Relaxed structures: Pbcn CaB2O4(001) on Pn-3m Cu2O(110)

1 cell of CaB2O4(001) on 2 of Cu2O(110), with [010] along [001]; the film is strained by +3.2% and −0.9% in the plane and −2.2% along its normal. The learned potential PET-MAD placed the film on the substrate, for up to three pairs of terminations. DFT then relaxed up to 6 Å on each side of the interface, with the rest of the substrate held and the rest of the film rigid, and the same atoms of each slab alone.

The interface (24 B, 12 Ca, 64 Cu and 80 O atoms), relaxed in r2SCAN+rVV10:
180
Lattice="4.2398 0 0 0 11.9919 0 0 0 53.76" pbc="T T F"
Cu 1.817 3.002 6.541
Cu 1.817 8.998 6.541
O 2.245 0.005 7.223
O 0.049 3.002 7.194
O 2.245 6.001 7.223
O 0.049 8.998 7.194
Cu 3.363 1.411 7.352
Cu 3.365 4.595 7.356
Cu 3.363 7.407 7.352
Cu 3.365 10.591 7.356
Cu 1.143 0.005 8.67
Cu 1.143 6.001 8.67
Cu 0.923 2.997 8.857
Cu 0.923 8.993 8.857
O 0.05 0.005 10.17
Cu 3.24 1.518 10.213
O 2.153 3.004 10.237
Cu 3.244 4.486 10.208
O 0.05 6.001 10.17
Cu 3.24 7.514 10.213
O 2.153 9 10.237
Cu 3.244 10.482 10.208
Cu 1.06 0 11.692
Cu 1.06 2.998 11.692
Cu 1.06 5.996 11.692
Cu 1.06 8.994 11.692
O 2.12 0 13.191
Cu 3.18 1.499 13.191
O 0 2.998 13.191
Cu 3.18 4.497 13.191
O 2.12 5.996 13.191
Cu 3.18 7.495 13.191
O 0 8.994 13.191
Cu 3.18 10.493 13.191
Cu 1.06 0 14.69
Cu 1.06 2.998 14.69
Cu 1.06 5.996 14.69
Cu 1.06 8.994 14.69
O 0 0 16.189
Cu 3.18 1.499 16.189
O 2.12 2.998 16.189
Cu 3.18 4.497 16.189
O 0 5.996 16.189
Cu 3.18 7.495 16.189
O 2.12 8.994 16.189
Cu 3.18 10.493 16.189
Cu 1.06 0 17.688
Cu 1.06 2.998 17.688
Cu 1.06 5.996 17.688
Cu 1.06 8.994 17.688
O 2.12 0 19.187
Cu 3.18 1.499 19.187
O 0 2.998 19.187
Cu 3.18 4.497 19.187
O 2.12 5.996 19.187
Cu 3.18 7.495 19.187
O 0 8.994 19.187
Cu 3.18 10.493 19.187
Cu 1.06 0 20.686
Cu 1.06 2.998 20.686
Cu 1.06 5.996 20.686
Cu 1.06 8.994 20.686
O 0 0 22.185
Cu 3.18 1.499 22.185
O 2.12 2.998 22.185
Cu 3.18 4.497 22.185
O 0 5.996 22.185
Cu 3.18 7.495 22.185
O 2.12 8.994 22.185
Cu 3.18 10.493 22.185
Cu 1.06 0 23.684
Cu 1.06 2.998 23.684
Cu 1.06 5.996 23.684
Cu 1.06 8.994 23.684
Cu 3.201 1.491 25.096
O 4.176 3.049 25.13
Cu 3.119 4.553 25.124
O 2.215 11.932 25.1
O 2.091 6.077 25.196
Cu 3.22 7.535 25.209
Cu 3.302 10.447 25.178
O 0.142 8.962 25.277
Cu 1.049 11.969 26.52
Cu 0.882 6.047 26.595
Cu 0.912 2.947 26.687
Cu 1.108 9.033 26.874
Cu 3.129 1.563 27.857
Cu 2.719 4.486 27.901
O 4.228 0.042 28.027
O 3.87 5.978 27.955
Cu 2.981 7.578 28.142
Cu 3.211 10.468 28.056
O 1.884 2.884 28.227
O 2.06 9.106 28.446
Cu 1.545 0.071 29.062
Cu 0.491 4.941 29.211
O 2.598 0.142 30.702
B 3.061 1.396 30.829
O 0.542 3.992 30.83
O 0.202 1.567 30.915
B 0.967 2.717 30.86
O 2.33 2.549 31.048
Ca 0.564 10.974 31.505
Ca 2.741 5.03 31.557
O 2.242 7.533 31.999
O 0.122 8.537 31.976
B 0.862 7.373 32.149
B 2.979 8.701 32.127
O 0.423 6.153 32.439
O 2.551 9.937 32.383
O 0.623 0.096 33.529
O 2.749 3.975 33.601
B 0.213 1.349 33.73
B 2.334 2.717 33.752
O 3.077 1.548 33.864
O 0.956 2.514 33.857
Ca 0.472 5.053 34.494
Ca 2.579 11.031 34.468
O 0.939 7.556 35.126
O 3.058 8.535 35.108
B 2.319 7.365 35.226
B 0.198 8.726 35.221
O 2.741 6.115 35.391
O 0.62 9.978 35.376
O 2.568 0.115 36.542
O 0.439 3.958 36.542
B 2.995 1.361 36.727
B 0.873 2.712 36.724
O 0.136 1.545 36.839
O 2.252 2.524 36.832
Ca 2.715 5.035 37.454
Ca 0.601 11.03 37.46
O 2.252 7.544 38.078
O 0.134 8.523 38.078
B 0.872 7.355 38.184
B 2.995 8.707 38.188
O 0.439 6.11 38.37
O 2.569 9.955 38.371
O 0.609 0.111 39.531
O 2.722 3.961 39.525
B 0.176 1.357 39.713
B 2.298 2.714 39.709
O 3.035 1.547 39.82
O 0.92 2.522 39.82
Ca 0.448 5.033 40.439
Ca 2.576 11.028 40.443
O 0.92 7.542 41.065
O 3.04 8.518 41.057
B 2.3 7.352 41.167
B 0.179 8.708 41.173
O 2.721 6.104 41.351
O 0.61 9.954 41.358
O 2.568 0.115 42.511
O 0.439 3.958 42.511
B 2.993 1.363 42.669
B 0.871 2.712 42.669
O 0.132 1.546 42.778
O 2.251 2.529 42.767
Ca 2.713 5.005 43.431
Ca 0.595 11.059 43.434
O 2.247 7.546 44.023
O 0.127 8.518 44.025
B 0.87 7.354 44.135
B 2.99 8.71 44.137
O 0.449 6.103 44.308
O 2.569 9.961 44.311
O 0.675 0.182 45.472
O 2.797 3.885 45.465
B 0.232 1.379 45.831
B 2.352 2.69 45.829
O 3.097 1.532 46.059
O 0.978 2.537 46.057
Ca 0.404 5.16 46.379
Ca 2.526 10.902 46.383
O 2.619 6.075 47.09
B 2.212 7.333 47.108
O 0.826 7.543 47.082
O 2.946 8.517 47.08
B 0.093 8.728 47.11
O 0.5 9.987 47.097

The strained slab of Pbcn CaB2O4(001) alone (24 B, 12 Ca and 48 O atoms), relaxed in r2SCAN+rVV10:
84
Lattice="4.2398 0 0 0 11.9919 0 0 0 30.24" pbc="T T F"
O 2.671 0.097 6.96
B 3.079 1.354 6.964
O 0.227 1.563 6.997
O 2.347 2.538 6.997
B 0.959 2.748 6.963
O 0.551 4.005 6.958
Ca 2.774 4.916 7.68
Ca 0.654 11.178 7.683
O 2.179 7.544 8.004
O 0.059 8.551 8.005
B 0.802 7.393 8.238
B 2.922 8.702 8.239
O 0.356 6.2 8.609
O 2.477 9.895 8.611
O 0.613 0.124 9.749
O 2.732 3.98 9.748
B 0.191 1.374 9.936
B 2.311 2.73 9.935
O 3.054 1.565 10.05
O 0.934 2.539 10.051
Ca 0.457 5.079 10.648
Ca 2.579 11.017 10.651
O 0.924 7.56 11.303
O 3.044 8.538 11.305
B 2.304 7.369 11.404
B 0.184 8.729 11.406
O 2.724 6.116 11.557
O 0.606 9.981 11.56
O 2.562 0.131 12.715
O 0.433 3.974 12.714
B 2.989 1.377 12.899
B 0.867 2.728 12.896
O 0.13 1.561 13.011
O 2.246 2.54 13.005
Ca 2.709 5.051 13.626
Ca 0.595 11.046 13.632
O 2.245 7.56 14.25
O 0.128 8.538 14.251
B 0.865 7.371 14.357
B 2.989 8.723 14.361
O 0.433 6.126 14.543
O 2.563 9.971 14.544
O 0.603 0.127 15.703
O 2.716 3.977 15.697
B 0.17 1.373 15.886
B 2.292 2.73 15.882
O 3.029 1.563 15.993
O 0.914 2.538 15.992
Ca 0.442 5.049 16.612
Ca 2.57 11.044 16.615
O 0.914 7.558 17.237
O 3.033 8.534 17.229
B 2.294 7.368 17.339
B 0.173 8.724 17.346
O 2.715 6.12 17.523
O 0.604 9.97 17.53
O 2.562 0.131 18.683
O 0.433 3.974 18.683
B 2.986 1.379 18.842
B 0.865 2.728 18.841
O 2.244 2.545 18.94
O 0.125 1.562 18.95
Ca 2.707 5.021 19.603
Ca 0.589 11.075 19.606
O 2.241 7.562 20.196
O 0.121 8.534 20.197
B 0.864 7.37 20.307
B 2.984 8.726 20.309
O 0.443 6.119 20.48
O 2.562 9.977 20.483
O 0.669 0.198 21.644
O 2.79 3.901 21.637
B 0.226 1.395 22.003
B 2.345 2.706 22.001
O 3.091 1.548 22.231
O 0.972 2.552 22.23
Ca 0.398 5.176 22.551
Ca 2.52 10.918 22.555
O 2.613 6.091 23.262
B 2.206 7.349 23.281
O 0.82 7.559 23.254
O 2.94 8.532 23.252
B 0.087 8.744 23.282
O 0.494 10.002 23.269
